Relaxed structures: Cmcm CaTi2O4(010) on P63/mmc K3Sb(0001)

2 cells of CaTi2O4(010) on 2 of K3Sb(0001), with [100] along [11-20]; the film is strained by +4.2% and −1.8% in the plane and −1.0% along its normal. The learned potential PET-MAD placed the film on the substrate, for up to three pairs of terminations. DFT then relaxed up to 6 Å on each side of the interface, with the rest of the substrate held and the rest of the film rigid, and the same atoms of each slab alone.

The interface (12 Ca, 30 K, 48 O, 10 Sb and 24 Ti atoms), relaxed in r2SCAN+rVV10:
124
Lattice="6.0301 0 0 0 10.4444 0 0 0 53.76" pbc="T T F"
K 0.003 3.482 6.643
K 3.018 8.704 6.643
Sb 3.023 1.746 8.375
K 3.019 5.22 8.429
Sb 0.008 6.968 8.375
K 0.004 10.442 8.429
K 6.021 3.477 10.212
K 3.006 8.699 10.212
K 3.015 1.741 11.986
K 0 6.963 11.986
K 0 0 13.772
Sb 0 3.482 13.772
K 3.015 5.222 13.772
Sb 3.015 8.704 13.772
K 3.015 1.741 15.557
K 0 6.963 15.557
K 0 3.482 17.333
K 3.015 8.704 17.333
K 0 0 19.118
Sb 3.015 1.741 19.118
K 3.015 5.222 19.118
Sb 0 6.963 19.118
K 0 3.482 20.904
K 3.015 8.704 20.904
K 3.015 1.741 22.679
K 0 6.963 22.679
K 0 0 24.465
Sb 0 3.482 24.465
K 3.015 5.222 24.465
Sb 3.015 8.704 24.465
K 3.015 1.741 26.25
K 0 6.963 26.25
K 3.005 8.781 28.095
K 6.021 3.438 28.315
Sb 3.033 1.702 29.522
K 5.96 10.403 30.012
K 3.142 5.026 31.206
Sb 5.993 7.182 31.429
K 2.91 9.301 31.586
K 0.916 2.337 32.137
O 4.199 10.186 33.643
O 1.209 10.318 33.571
O 1.205 4.483 33.655
O 4.191 4.546 33.662
O 5.705 2.144 34.432
O 2.689 2.152 34.42
Ca 1.173 7.285 34.492
Ca 4.263 7.33 34.494
Ti 2.699 0.308 34.633
Ti 5.709 0.268 34.604
Ti 5.689 4.014 34.65
Ti 2.698 4.004 34.664
O 2.706 5.876 35.629
O 5.718 5.873 35.636
O 2.695 8.825 35.585
O 5.731 8.832 35.596
O 1.2 0.559 36.11
O 4.208 0.568 36.119
O 1.194 3.7 36.149
O 4.214 3.698 36.143
Ti 1.199 5.471 37.043
Ti 4.207 5.478 37.039
Ti 1.204 9.223 36.999
Ti 4.205 9.235 37.008
Ca 2.704 2.128 37.078
Ca 5.72 2.117 37.057
O 1.197 7.355 37.645
O 4.211 7.359 37.641
O 2.701 9.911 38.247
O 5.722 9.909 38.243
O 2.705 4.801 38.268
O 5.718 4.807 38.269
O 1.197 2.129 38.856
O 4.212 2.129 38.856
Ti 1.196 0.202 39.425
Ti 4.211 0.202 39.425
Ti 1.197 4.055 39.428
Ti 4.212 4.055 39.428
Ca 2.704 7.351 39.421
Ca 5.719 7.351 39.421
O 1.196 5.825 40.456
O 4.211 5.825 40.456
O 1.197 8.875 40.451
O 4.212 8.875 40.451
O 2.704 0.603 40.822
O 5.719 0.603 40.822
O 2.704 3.653 40.829
O 5.719 3.653 40.829
Ca 1.197 2.128 41.858
Ca 4.212 2.128 41.858
Ti 2.701 5.424 41.852
Ti 5.716 5.424 41.852
Ti 2.707 9.276 41.851
Ti 5.722 9.276 41.851
O 2.701 7.351 42.375
O 5.716 7.351 42.375
O 1.196 4.715 43.035
O 4.211 4.715 43.035
O 1.197 9.995 43.03
O 4.212 9.995 43.03
O 2.705 2.127 43.661
O 5.72 2.127 43.661
Ca 1.195 7.349 44.139
Ca 4.21 7.349 44.139
Ti 2.704 0.203 44.266
Ti 5.719 0.203 44.266
Ti 2.706 4.054 44.269
Ti 5.721 4.054 44.269
O 2.699 5.836 45.171
O 5.714 5.836 45.171
O 2.698 8.862 45.159
O 5.713 8.862 45.159
O 1.2 0.64 45.661
O 4.215 0.64 45.661
O 1.201 3.615 45.668
O 4.216 3.615 45.668
Ca 2.713 2.124 46.625
Ca 5.728 2.124 46.625
Ti 1.201 5.574 46.617
Ti 4.216 5.574 46.617
Ti 1.211 9.129 46.622
Ti 4.226 9.129 46.622
O 1.202 7.355 47.119
O 4.217 7.355 47.119

The strained slab of Cmcm CaTi2O4(010) alone (12 Ca, 48 O and 24 Ti atoms), relaxed in r2SCAN+rVV10:
84
Lattice="6.0301 0 0 0 10.4444 0 0 0 26.88" pbc="T T F"
O 1.196 4.646 6.724
O 4.211 4.647 6.725
O 1.194 10.076 6.715
O 4.209 10.077 6.715
O 2.703 2.135 7.45
O 5.718 2.135 7.449
Ti 2.699 0.275 7.617
Ti 5.714 0.273 7.616
Ti 2.703 3.995 7.622
Ti 5.718 3.993 7.623
Ca 1.196 7.347 7.82
Ca 4.211 7.344 7.82
O 2.704 5.862 8.711
O 5.72 5.862 8.711
O 2.704 8.841 8.701
O 5.718 8.841 8.701
O 1.199 0.568 9.146
O 4.213 0.568 9.146
O 1.197 3.695 9.15
O 4.213 3.695 9.15
Ca 2.705 2.13 10.097
Ca 5.72 2.129 10.098
Ti 1.197 5.431 10.116
Ti 4.213 5.43 10.116
Ti 1.197 9.274 10.108
Ti 4.212 9.274 10.108
O 1.197 7.353 10.675
O 4.212 7.353 10.675
O 2.705 4.782 11.328
O 5.72 4.782 11.329
O 2.705 9.925 11.321
O 5.719 9.926 11.321
O 1.198 2.131 11.915
O 4.213 2.131 11.915
Ti 1.197 0.203 12.484
Ti 4.212 0.203 12.484
Ti 1.198 4.057 12.487
Ti 4.213 4.057 12.487
Ca 2.705 7.352 12.48
Ca 5.72 7.352 12.48
O 1.197 5.827 13.515
O 4.212 5.827 13.515
O 1.198 8.877 13.51
O 4.213 8.877 13.51
O 2.705 0.605 13.881
O 5.72 0.605 13.881
O 2.705 3.655 13.887
O 5.72 3.655 13.887
Ca 1.198 2.13 14.916
Ca 4.213 2.13 14.916
Ti 2.702 5.426 14.911
Ti 5.717 5.426 14.911
Ti 2.707 9.278 14.91
Ti 5.722 9.278 14.91
O 2.702 7.352 15.434
O 5.717 7.352 15.434
O 1.197 4.717 16.094
O 4.212 4.717 16.094
O 1.198 9.997 16.089
O 4.213 9.997 16.089
O 2.705 2.129 16.72
O 5.72 2.129 16.72
Ca 1.195 7.351 17.198
Ca 4.21 7.351 17.198
Ti 2.705 0.204 17.325
Ti 5.72 0.204 17.325
Ti 2.707 4.055 17.328
Ti 5.722 4.055 17.328
O 2.699 5.837 18.229
O 5.715 5.837 18.229
O 2.698 8.864 18.218
O 5.713 8.864 18.218
O 1.2 0.642 18.72
O 4.215 0.642 18.72
O 1.201 3.617 18.727
O 4.216 3.617 18.727
Ca 2.714 2.125 19.684
Ca 5.729 2.125 19.684
Ti 1.202 5.576 19.676
Ti 4.217 5.576 19.676
Ti 1.212 9.131 19.681
Ti 4.227 9.131 19.681
O 1.203 7.356 20.178
O 4.218 7.356 20.178

The interface (12 Ca, 30 K, 48 O, 10 Sb and 24 Ti atoms), relaxed in r2SCAN+rVV10:
124
Lattice="6.0301 0 0 0 10.4444 0 0 0 56" pbc="T T F"
K 0.003 3.482 7.614
K 3.018 8.704 7.614
Sb 3.023 1.746 9.346
Sb 0.008 6.968 9.346
K 3.019 5.22 9.4
K 0.004 10.442 9.4
K 6.021 3.477 11.183
K 3.006 8.699 11.183
K 3.015 1.741 12.957
K 0 6.963 12.957
K 0 0 14.742
Sb 0 3.482 14.742
K 3.015 5.222 14.742
Sb 3.015 8.704 14.742
K 3.015 1.741 16.528
K 0 6.963 16.528
K 0 3.482 18.303
K 3.015 8.704 18.303
K 0 0 20.089
Sb 3.015 1.741 20.089
K 3.015 5.222 20.089
Sb 0 6.963 20.089
K 0 3.482 21.874
K 3.015 8.704 21.874
K 3.015 1.741 23.65
K 0 6.963 23.65
K 0 0 25.435
Sb 0 3.482 25.435
K 3.015 5.222 25.435
Sb 3.015 8.704 25.435
K 3.015 1.741 27.221
K 0 6.963 27.221
K 0.003 3.099 29.072
K 3.018 8.925 29.217
K 3.02 5.206 30.072
Sb 0.006 6.951 30.537
Sb 3.021 1.881 31.35
K 0.006 10.229 31.798
K 0.007 3.991 32.27
K 3.026 7.512 32.73
O 0.013 9.735 34.401
O 3.028 9.695 34.378
Ca 3.028 1.546 34.67
O 1.535 7.299 35.075
O 4.521 7.299 35.075
Ti 1.5 9.13 35.387
Ti 4.557 9.129 35.387
Ti 1.523 5.472 35.477
Ti 4.539 5.472 35.477
Ca 0.013 2.145 35.665
O 1.56 0.567 36.356
O 4.498 0.567 36.356
O 1.555 3.598 36.415
O 4.503 3.598 36.416
O 0.013 8.837 36.851
O 3.029 8.848 36.864
O 0.013 5.81 36.952
O 3.028 5.782 36.951
Ti 3.029 0.238 37.737
Ti 3.029 3.934 37.676
Ti 0.013 0.154 37.831
Ti 0.014 4.067 37.85
Ca 1.528 7.328 37.888
Ca 4.529 7.328 37.888
O 0.014 2.082 38.362
O 3.029 2.075 38.433
O 1.556 4.636 39.044
O 4.5 4.636 39.044
O 1.543 9.949 39.008
O 4.515 9.949 39.008
O 0.013 7.317 39.658
O 3.028 7.314 39.669
Ca 1.521 2.101 40.195
Ca 4.536 2.101 40.195
Ti 0.013 5.397 40.2
Ti 3.028 5.397 40.2
Ti 0.014 9.25 40.203
Ti 3.029 9.25 40.203
O 0.013 0.577 41.23
O 3.028 0.577 41.23
O 0.014 3.626 41.226
O 3.029 3.626 41.226
O 1.521 5.798 41.597
O 4.536 5.798 41.597
O 1.521 8.848 41.603
O 4.536 8.848 41.603
Ti 1.518 0.175 42.627
Ti 4.533 0.175 42.627
Ti 1.524 4.027 42.626
Ti 4.539 4.027 42.626
Ca 0.014 7.323 42.632
Ca 3.029 7.323 42.632
O 1.519 2.105 43.182
O 4.534 2.105 43.182
O 0.015 4.725 43.795
O 3.03 4.725 43.795
O 0.012 9.871 43.798
O 3.027 9.871 43.798
O 1.52 7.31 44.419
O 4.535 7.31 44.419
Ca 0.013 2.165 44.982
Ca 3.028 2.165 44.982
Ti 1.522 5.407 44.998
Ti 4.537 5.407 44.998
Ti 1.522 9.236 45.054
Ti 4.537 9.236 45.054
O 1.513 0.561 45.922
O 4.528 0.561 45.922
O 1.522 3.676 45.966
O 4.537 3.676 45.966
O 0.013 5.844 46.394
O 3.028 5.844 46.394
O 0.014 8.793 46.451
O 3.029 8.793 46.451
Ti 0.012 0.346 47.378
Ti 3.027 0.346 47.378
Ca 1.524 7.266 47.403
Ca 4.539 7.266 47.403
Ti 0.009 4.028 47.489
Ti 3.024 4.028 47.489
O 0.014 2.134 47.712
O 3.029 2.134 47.712
O 1.519 4.693 48.384
O 4.534 4.693 48.384

The strained slab of Cmcm CaTi2O4(010) alone (12 Ca, 48 O and 24 Ti atoms), relaxed in r2SCAN+rVV10:
84
Lattice="6.0301 0 0 0 10.4444 0 0 0 28" pbc="T T F"
O 0.016 9.883 7.035
O 3.031 9.883 7.035
O 1.523 7.349 7.697
O 4.538 7.349 7.697
Ti 1.524 9.207 7.918
Ti 4.539 9.207 7.918
Ca 0.015 2.033 8.046
Ca 3.03 2.033 8.046
Ti 1.523 5.527 8.02
Ti 4.538 5.527 8.02
O 1.523 0.59 9.028
O 4.538 0.59 9.028
O 1.522 3.547 8.977
O 4.537 3.547 8.977
O 0.015 8.876 9.439
O 3.03 8.876 9.439
O 0.015 5.783 9.496
O 3.03 5.783 9.496
Ti 0.015 0.174 10.416
Ti 3.03 0.174 10.416
Ti 0.015 4.005 10.35
Ti 3.03 4.005 10.35
Ca 1.522 7.351 10.429
Ca 4.537 7.351 10.429
O 0.015 2.072 10.991
O 3.03 2.072 10.991
O 1.522 4.624 11.626
O 4.537 4.624 11.626
O 1.522 9.934 11.619
O 4.537 9.934 11.619
O 0.015 7.303 12.23
O 3.03 7.303 12.23
Ca 1.522 2.087 12.781
Ca 4.537 2.087 12.781
Ti 0.014 5.383 12.786
Ti 3.029 5.383 12.786
Ti 0.015 9.236 12.789
Ti 3.03 9.236 12.789
O 0.014 0.562 13.817
O 3.029 0.562 13.817
O 0.015 3.612 13.812
O 3.03 3.612 13.812
O 1.522 5.784 14.183
O 4.537 5.784 14.183
O 1.522 8.834 14.189
O 4.537 8.834 14.189
Ti 1.519 0.161 15.213
Ti 4.534 0.161 15.213
Ti 1.525 4.013 15.212
Ti 4.54 4.013 15.212
Ca 0.015 7.309 15.218
Ca 3.03 7.309 15.218
O 1.52 2.091 15.768
O 4.535 2.091 15.768
O 0.016 4.711 16.381
O 3.031 4.711 16.381
O 0.013 9.857 16.384
O 3.028 9.857 16.384
O 1.521 7.296 17.005
O 4.536 7.296 17.005
Ca 0.014 2.151 17.568
Ca 3.029 2.151 17.568
Ti 1.523 5.393 17.584
Ti 4.539 5.393 17.584
Ti 1.523 9.222 17.64
Ti 4.538 9.222 17.64
O 1.514 0.547 18.508
O 4.529 0.547 18.508
O 1.523 3.662 18.553
O 4.538 3.662 18.553
O 0.014 5.83 18.98
O 3.029 5.83 18.98
O 0.015 8.779 19.037
O 3.03 8.779 19.037
Ti 0.013 0.332 19.964
Ti 3.028 0.332 19.964
Ca 1.525 7.251 19.989
Ca 4.54 7.251 19.989
Ti 0.01 4.014 20.076
Ti 3.025 4.014 20.076
O 0.015 2.119 20.298
O 3.03 2.119 20.298
O 1.52 4.679 20.97
O 4.535 4.679 20.97

The interface (12 Ca, 30 K, 48 O, 10 Sb and 24 Ti atoms), relaxed in r2SCAN+rVV10:
124
Lattice="6.0301 0 0 0 10.4444 0 0 0 53.76" pbc="T T F"
K 0.003 3.482 6.692
K 3.018 8.704 6.692
Sb 3.023 1.746 8.425
Sb 0.008 6.968 8.425
K 3.019 5.22 8.479
K 0.004 10.442 8.479
K 6.021 3.477 10.262
K 3.006 8.699 10.262
K 3.015 1.741 12.036
K 0 6.963 12.036
K 0 0 13.821
Sb 0 3.482 13.821
K 3.015 5.222 13.821
Sb 3.015 8.704 13.821
K 3.015 1.741 15.607
K 0 6.963 15.607
K 0 3.482 17.382
K 3.015 8.704 17.382
K 0 0 19.168
Sb 3.015 1.741 19.168
K 3.015 5.222 19.168
Sb 0 6.963 19.168
K 0 3.482 20.953
K 3.015 8.704 20.953
K 3.015 1.741 22.729
K 0 6.963 22.729
K 0 0 24.514
Sb 0 3.482 24.514
K 3.015 5.222 24.514
Sb 3.015 8.704 24.514
K 3.015 1.741 26.299
K 0 6.963 26.299
K 0.003 3.848 28.036
K 3.008 8.213 28.059
Sb 6.013 7.216 29.865
K 5.997 0.125 31.305
K 2.989 5.45 31.275
K 2.984 9.204 31.387
K 6 4.095 31.629
Sb 2.984 2.081 32.539
Ca 6.002 7.316 33.217
O 1.485 5.548 33.505
O 4.488 5.55 33.506
O 1.487 9.086 33.514
O 4.485 9.086 33.514
Ti 1.535 0.177 34.513
Ti 4.437 0.175 34.515
Ca 2.987 7.298 34.509
Ti 1.555 4.033 34.557
Ti 4.422 4.036 34.561
O 1.455 2.142 35.248
O 4.517 2.142 35.247
O 6.003 4.62 35.74
O 2.986 4.729 35.744
O 2.985 9.993 35.724
O 6.001 10.084 35.727
O 1.507 7.346 36.355
O 4.465 7.347 36.355
Ca 2.986 2.114 36.934
Ca 6.001 2.125 36.921
Ti 1.435 5.475 36.913
Ti 4.537 5.475 36.913
Ti 1.443 9.226 36.901
Ti 4.527 9.226 36.901
O 1.481 0.566 37.936
O 4.488 0.566 37.935
O 1.484 3.685 37.939
O 4.49 3.686 37.938
O 2.986 5.844 38.292
O 6.002 5.868 38.295
O 6 8.837 38.285
O 2.985 8.855 38.285
Ti 2.983 0.201 39.317
Ti 5.998 0.201 39.317
Ti 2.988 4.053 39.316
Ti 6.003 4.053 39.316
Ca 1.479 7.35 39.322
Ca 4.494 7.35 39.322
O 2.986 2.128 39.888
O 6.001 2.128 39.888
O 1.479 4.736 40.505
O 4.494 4.736 40.505
O 1.477 9.965 40.505
O 4.492 9.965 40.505
O 2.986 7.351 41.12
O 6.001 7.351 41.12
Ca 1.478 2.128 41.685
Ca 4.494 2.128 41.685
Ti 2.985 5.423 41.689
Ti 6 5.423 41.689
Ti 2.986 9.277 41.693
Ti 6.001 9.277 41.693
O 2.986 0.623 42.683
O 6.001 0.623 42.683
O 2.986 3.633 42.68
O 6.001 3.633 42.68
O 1.477 5.826 43.081
O 4.492 5.826 43.081
O 1.478 8.872 43.084
O 4.493 8.872 43.084
Ti 1.478 0.247 44.094
Ti 4.493 0.247 44.094
Ti 1.479 4.008 44.093
Ti 4.495 4.008 44.093
Ca 2.987 7.348 44.17
Ca 6.002 7.348 44.17
O 1.477 2.128 44.73
O 4.492 2.128 44.73
O 2.983 4.845 45.195
O 5.998 4.845 45.195
O 2.983 9.857 45.196
O 5.998 9.857 45.196
O 1.479 7.35 46.049
O 4.494 7.35 46.049
Ti 1.477 9.399 46.348
Ti 4.492 9.399 46.348
Ti 1.476 5.3 46.351
Ti 4.492 5.3 46.351
Ca 2.982 2.128 46.748
Ca 5.997 2.128 46.748
O 1.474 0.412 47.335
O 4.489 0.412 47.335
O 1.474 3.845 47.339
O 4.489 3.845 47.339

The strained slab of Cmcm CaTi2O4(010) alone (12 Ca, 48 O and 24 Ti atoms), relaxed in r2SCAN+rVV10:
84
Lattice="6.0301 0 0 0 10.4444 0 0 0 26.88" pbc="T T F"
O 1.463 5.837 6.565
O 4.478 5.837 6.565
O 1.463 9.267 6.565
O 4.478 9.268 6.565
Ca 2.971 7.552 7.162
Ca 5.986 7.552 7.162
Ti 1.463 0.279 7.561
Ti 4.478 0.279 7.561
Ti 1.463 4.381 7.561
Ti 4.478 4.381 7.561
O 1.463 2.33 7.863
O 4.478 2.33 7.863
O 2.971 4.861 8.721
O 5.986 4.861 8.721
O 2.97 10.245 8.721
O 5.985 10.245 8.721
O 1.463 7.553 9.208
O 4.478 7.553 9.207
Ca 2.97 2.33 9.77
Ca 5.986 2.33 9.77
Ti 1.464 5.685 9.877
Ti 4.479 5.685 9.877
Ti 1.462 9.42 9.877
Ti 4.478 9.42 9.877
O 1.462 0.801 10.845
O 4.477 0.801 10.845
O 1.464 3.859 10.844
O 4.479 3.859 10.844
O 2.971 6.072 11.233
O 5.986 6.072 11.233
O 2.97 9.033 11.234
O 5.985 9.033 11.234
Ti 2.968 0.404 12.254
Ti 5.983 0.404 12.254
Ti 2.973 4.256 12.252
Ti 5.988 4.256 12.252
Ca 1.464 7.552 12.259
Ca 4.479 7.552 12.259
O 2.971 2.331 12.825
O 5.986 2.331 12.825
O 1.464 4.939 13.442
O 4.479 4.939 13.442
O 1.462 10.168 13.442
O 4.477 10.168 13.442
O 2.971 7.553 14.057
O 5.986 7.553 14.057
Ca 1.463 2.331 14.622
Ca 4.478 2.331 14.622
Ti 2.97 5.626 14.627
Ti 5.985 5.626 14.627
Ti 2.971 9.479 14.63
Ti 5.986 9.479 14.63
O 2.97 0.826 15.62
O 5.986 0.826 15.62
O 2.971 3.836 15.617
O 5.986 3.836 15.617
O 1.462 6.029 16.018
O 4.477 6.029 16.018
O 1.463 9.075 16.021
O 4.478 9.075 16.021
Ti 1.463 0.449 17.031
Ti 4.478 0.449 17.031
Ti 1.464 4.211 17.03
Ti 4.479 4.211 17.03
Ca 2.972 7.551 17.107
Ca 5.987 7.551 17.107
O 1.462 2.331 17.667
O 4.477 2.331 17.667
O 2.967 5.047 18.132
O 5.983 5.047 18.132
O 2.968 10.059 18.133
O 5.983 10.059 18.133
O 1.464 7.553 18.987
O 4.479 7.553 18.987
Ti 1.461 5.503 19.288
Ti 4.476 5.503 19.288
Ti 1.462 9.602 19.285
Ti 4.477 9.602 19.285
Ca 2.966 2.331 19.685
Ca 5.982 2.331 19.685
O 1.459 0.615 20.272
O 4.474 0.615 20.272
O 1.459 4.047 20.276
O 4.474 4.047 20.276
